Relaxed structures from a DFT study of these cases:
- a parallel bilayer of MoSe2 in AbA BcB stacking; at +4% biaxial strain, sites lettered from the bottom, anions in capitals
- a parallel bilayer of MoSe2 midway between AbA BcB and AbA CaC stacking; at +4% biaxial strain, sites lettered from the bottom, anions in capitals
- a parallel bilayer of MoSe2 in AbA AbA stacking; at +4% biaxial strain, sites lettered from the bottom, anions in capitals
- a parallel bilayer of MoSe2 sliding from AbA BcB to AbA CaC stacking; at +4% biaxial strain, sites lettered from the bottom, anions in capitals
- a parallel bilayer of MoSe2 with its upper layer shifted 1/6 of the cell's long diagonal from AbA AbA stacking; at +4% biaxial strain, sites lettered from the bottom, anions in capitals
- a parallel bilayer of MoSe2 with its upper layer shifted 5/12 of the cell's long diagonal from AbA AbA stacking; at +4% biaxial strain, sites lettered from the bottom, anions in capitals

They can include metastable forms, forms that only their symmetry keeps from distorting, and reference structures, such as a clean host or a free molecule. Many lattices were held, and may come from another functional.

A free-standing sheet (1 Mo and 2 Se atoms), relaxed in r2SCAN+rVV10:
3
Lattice="2.9742 -1.7172 0 2.9742 1.7172 0 0 0 18" pbc="T T F"
Se 0 0 7.381
Mo 1.983 0 9
Se 0 0 10.619

A free-standing sheet (2 Mo and 4 Se atoms), relaxed in r2SCAN+rVV10:
6
Lattice="2.9742 -1.7172 0 2.9742 1.7172 0 0 0 24" pbc="T T F"
Se 0 0 6.828
Mo 1.983 0 8.447
Se 0 0 10.066
Se 0 0 13.934
Mo 1.983 0 15.553
Se 0 0 17.172

A free-standing sheet (2 Mo and 4 Se atoms), relaxed in r2SCAN+rVV10 with the layers' lateral shift held:
6
Lattice="2.9742 -1.7172 0 2.9742 1.7172 0 0 0 24" pbc="T T F"
Se 0.004 0 6.969
Mo 1.983 0 8.587
Se 5.944 0 10.206
Se 0.995 0 13.794
Mo 2.974 0 15.413
Se 0.988 0 17.031

A free-standing sheet (2 Mo and 4 Se atoms), relaxed in r2SCAN+rVV10:
6
Lattice="2.9742 -1.7172 0 2.9742 1.7172 0 0 0 24" pbc="T T F"
Se 0 0 7.177
Mo 1.983 0 8.795
Se 0 0 10.414
Se 1.983 0 13.586
Mo 3.966 0 15.204
Se 1.983 0 16.823

A free-standing sheet (2 Mo and 4 Se atoms), relaxed in r2SCAN+rVV10 with the layers' lateral shift held:
6
Lattice="2.9742 -1.7172 0 2.9742 1.7172 0 0 0 24" pbc="T T F"
Se 5.946 0 7.138
Mo 1.983 0 8.756
Se 0.002 0 10.376
Se 2.477 0 13.625
Mo 4.462 0 15.243
Se 2.48 0 16.862

A free-standing sheet (2 Mo and 4 Se atoms), relaxed in r2SCAN+rVV10 with the layers' lateral shift held:
6
Lattice="2.9742 -1.7172 0 2.9742 1.7172 0 0 0 24" pbc="T T F"
Se 0 0 7.114
Mo 1.983 0 8.732
Se 0 0 10.351
Se 2.974 0 13.649
Mo 4.957 0 15.268
Se 2.974 0 16.886

A free-standing sheet (1 Mo and 2 Se atoms), relaxed in r2SCAN+rVV10:
3
Lattice="2.9534 -1.7172 0 2.9534 1.7172 0 0 0 18" pbc="T T F"
Se 5.906 0 7.378
Mo 1.97 0 9
Se 5.906 0 10.622

A free-standing sheet (1 Mo and 2 Se atoms), relaxed in r2SCAN+rVV10:
3
Lattice="2.995 -1.7172 0 2.995 1.7172 0 0 0 18" pbc="T T F"
Se 0.001 0 7.385
Mo 1.995 0 9
Se 0.001 0 10.615

A free-standing sheet (1 Mo and 2 Se atoms), relaxed in rev-vdW-DF2:
3
Lattice="2.9666 -1.7128 0 2.9666 1.7128 0 0 0 18" pbc="T T F"
Se 0 0 7.366
Mo 1.978 0 9
Se 0 0 10.634

A free-standing sheet (2 Mo and 4 Se atoms), relaxed in rev-vdW-DF2:
6
Lattice="2.9666 -1.7128 0 2.9666 1.7128 0 0 0 24" pbc="T T F"
Se 0 0 6.841
Mo 1.978 0 8.475
Se 0 0 10.111
Se 0 0 13.889
Mo 1.978 0 15.525
Se 0 0 17.159

A free-standing sheet (2 Mo and 4 Se atoms), relaxed in rev-vdW-DF2 with the layers' lateral shift held:
6
Lattice="2.9666 -1.7128 0 2.9666 1.7128 0 0 0 24" pbc="T T F"
Se 0.004 0 6.983
Mo 1.978 0 8.617
Se 5.929 0 10.253
Se 0.993 0 13.747
Mo 2.966 0 15.383
Se 0.985 0 17.017

A free-standing sheet (2 Mo and 4 Se atoms), relaxed in rev-vdW-DF2:
6
Lattice="2.9666 -1.7128 0 2.9666 1.7128 0 0 0 24" pbc="T T F"
Se 0 0 7.192
Mo 1.978 0 8.826
Se 0 0 10.463
Se 1.978 0 13.538
Mo 3.956 0 15.173
Se 1.978 0 16.808

A free-standing sheet (2 Mo and 4 Se atoms), relaxed in rev-vdW-DF2 with the layers' lateral shift held:
6
Lattice="2.9666 -1.7128 0 2.9666 1.7128 0 0 0 24" pbc="T T F"
Se 5.931 0 7.159
Mo 1.978 0 8.792
Se 0.002 0 10.429
Se 2.47 0 13.572
Mo 4.45 0 15.207
Se 2.474 0 16.842

A free-standing sheet (2 Mo and 4 Se atoms), relaxed in rev-vdW-DF2 with the layers' lateral shift held:
6
Lattice="2.9666 -1.7128 0 2.9666 1.7128 0 0 0 24" pbc="T T F"
Se 0 0 7.129
Mo 1.978 0 8.764
Se 0 0 10.4
Se 2.967 0 13.6
Mo 4.945 0 15.236
Se 2.966 0 16.871

A free-standing sheet (1 Mo and 2 Se atoms), relaxed in rev-vdW-DF2:
3
Lattice="2.9459 -1.7128 0 2.9459 1.7128 0 0 0 18" pbc="T T F"
Se 5.891 0 7.362
Mo 1.966 0 9
Se 5.891 0 10.638

A free-standing sheet (1 Mo and 2 Se atoms), relaxed in rev-vdW-DF2:
3
Lattice="2.9874 -1.7128 0 2.9874 1.7128 0 0 0 18" pbc="T T F"
Se 0.001 0 7.369
Mo 1.99 0 9
Se 0.001 0 10.631

A free-standing sheet (1 Mo and 2 Se atoms), relaxed in optB86b-vdW:
3
Lattice="2.9642 -1.7114 0 2.9642 1.7114 0 0 0 18" pbc="T T F"
Se 0 0 7.365
Mo 1.976 0 9
Se 0 0 10.635

A free-standing sheet (2 Mo and 4 Se atoms), relaxed in optB86b-vdW:
6
Lattice="2.9642 -1.7114 0 2.9642 1.7114 0 0 0 24" pbc="T T F"
Se 0 0 6.838
Mo 1.976 0 8.473
Se 0 0 10.11
Se 0 0 13.89
Mo 1.976 0 15.527
Se 0 0 17.162

A free-standing sheet (2 Mo and 4 Se atoms), relaxed in optB86b-vdW with the layers' lateral shift held:
6
Lattice="2.9642 -1.7114 0 2.9642 1.7114 0 0 0 24" pbc="T T F"
Se 0.004 0 6.977
Mo 1.977 0 8.612
Se 5.924 0 10.248
Se 0.992 0 13.752
Mo 2.964 0 15.388
Se 0.984 0 17.023

A free-standing sheet (2 Mo and 4 Se atoms), relaxed in optB86b-vdW:
6
Lattice="2.9642 -1.7114 0 2.9642 1.7114 0 0 0 24" pbc="T T F"
Se 0 0 7.186
Mo 1.976 0 8.82
Se 0 0 10.457
Se 1.976 0 13.544
Mo 3.952 0 15.179
Se 1.976 0 16.814

A free-standing sheet (2 Mo and 4 Se atoms), relaxed in optB86b-vdW with the layers' lateral shift held:
6
Lattice="2.9642 -1.7114 0 2.9642 1.7114 0 0 0 24" pbc="T T F"
Se 5.926 0 7.151
Mo 1.976 0 8.785
Se 0.002 0 10.422
Se 2.468 0 13.579
Mo 4.447 0 15.214
Se 2.472 0 16.849

A free-standing sheet (2 Mo and 4 Se atoms), relaxed in optB86b-vdW with the layers' lateral shift held:
6
Lattice="2.9642 -1.7114 0 2.9642 1.7114 0 0 0 24" pbc="T T F"
Se 0 0 7.122
Mo 1.976 0 8.757
Se 0 0 10.393
Se 2.965 0 13.607
Mo 4.94 0 15.243
Se 2.964 0 16.878

A free-standing sheet (1 Mo and 2 Se atoms), relaxed in optB86b-vdW:
3
Lattice="2.9434 -1.7114 0 2.9434 1.7114 0 0 0 18" pbc="T T F"
Se 5.886 0 7.361
Mo 1.964 0 9
Se 5.886 0 10.639

A free-standing sheet (1 Mo and 2 Se atoms), relaxed in optB86b-vdW:
3
Lattice="2.9849 -1.7114 0 2.9849 1.7114 0 0 0 18" pbc="T T F"
Se 0.001 0 7.369
Mo 1.988 0 9
Se 0.001 0 10.631

A free-standing sheet (1 Mo and 2 Se atoms), relaxed in LDA:
3
Lattice="2.9219 -1.687 0 2.9219 1.687 0 0 0 18" pbc="T T F"
Se 0 0 7.384
Mo 1.948 0 9
Se 0 0 10.616

A free-standing sheet (2 Mo and 4 Se atoms), relaxed in LDA:
6
Lattice="2.9219 -1.687 0 2.9219 1.687 0 0 0 24" pbc="T T F"
Se 0 0 6.877
Mo 1.948 0 8.493
Se 0 0 10.111
Se 0 0 13.889
Mo 1.948 0 15.507
Se 0 0 17.123

A free-standing sheet (2 Mo and 4 Se atoms), relaxed in LDA with the layers' lateral shift held:
6
Lattice="2.9219 -1.687 0 2.9219 1.687 0 0 0 24" pbc="T T F"
Se 0.003 0 7.041
Mo 1.948 0 8.657
Se 5.84 0 10.275
Se 0.977 0 13.725
Mo 2.922 0 15.343
Se 0.971 0 16.959

A free-standing sheet (2 Mo and 4 Se atoms), relaxed in LDA:
6
Lattice="2.9219 -1.687 0 2.9219 1.687 0 0 0 24" pbc="T T F"
Se 0 0 7.295
Mo 1.948 0 8.91
Se 0 0 10.529
Se 1.948 0 13.472
Mo 3.896 0 15.089
Se 1.948 0 16.706

A free-standing sheet (2 Mo and 4 Se atoms), relaxed in LDA with the layers' lateral shift held:
6
Lattice="2.9219 -1.687 0 2.9219 1.687 0 0 0 24" pbc="T T F"
Se 5.842 0 7.254
Mo 1.948 0 8.869
Se 0.002 0 10.488
Se 2.433 0 13.512
Mo 4.383 0 15.13
Se 2.436 0 16.746

A free-standing sheet (2 Mo and 4 Se atoms), relaxed in LDA with the layers' lateral shift held:
6
Lattice="2.9219 -1.687 0 2.9219 1.687 0 0 0 24" pbc="T T F"
Se 5.843 0 7.22
Mo 1.948 0 8.836
Se 0.001 0 10.454
Se 2.923 0 13.546
Mo 4.87 0 15.164
Se 2.921 0 16.78

A free-standing sheet (1 Mo and 2 Se atoms), relaxed in LDA:
3
Lattice="2.9015 -1.687 0 2.9015 1.687 0 0 0 18" pbc="T T F"
Se 5.802 0 7.38
Mo 1.936 0 9
Se 5.802 0 10.62

A free-standing sheet (1 Mo and 2 Se atoms), relaxed in LDA:
3
Lattice="2.9424 -1.687 0 2.9424 1.687 0 0 0 18" pbc="T T F"
Se 0.001 0 7.388
Mo 1.96 0 9
Se 0.001 0 10.612

A free-standing sheet (2 Mo and 4 Se atoms), relaxed in r2SCAN+rVV10 with the layers' lateral shift held:
6
Lattice="2.9742 -1.7172 0 2.9742 1.7172 0 0 0 24" pbc="T T F"
Se 2.974 1.713 7.05
Mo 1.983 -0.001 8.669
Se 2.974 -1.712 10.288
Se 2.974 0.424 13.712
Mo 4.957 0.43 15.331
Se 2.974 0.434 16.95
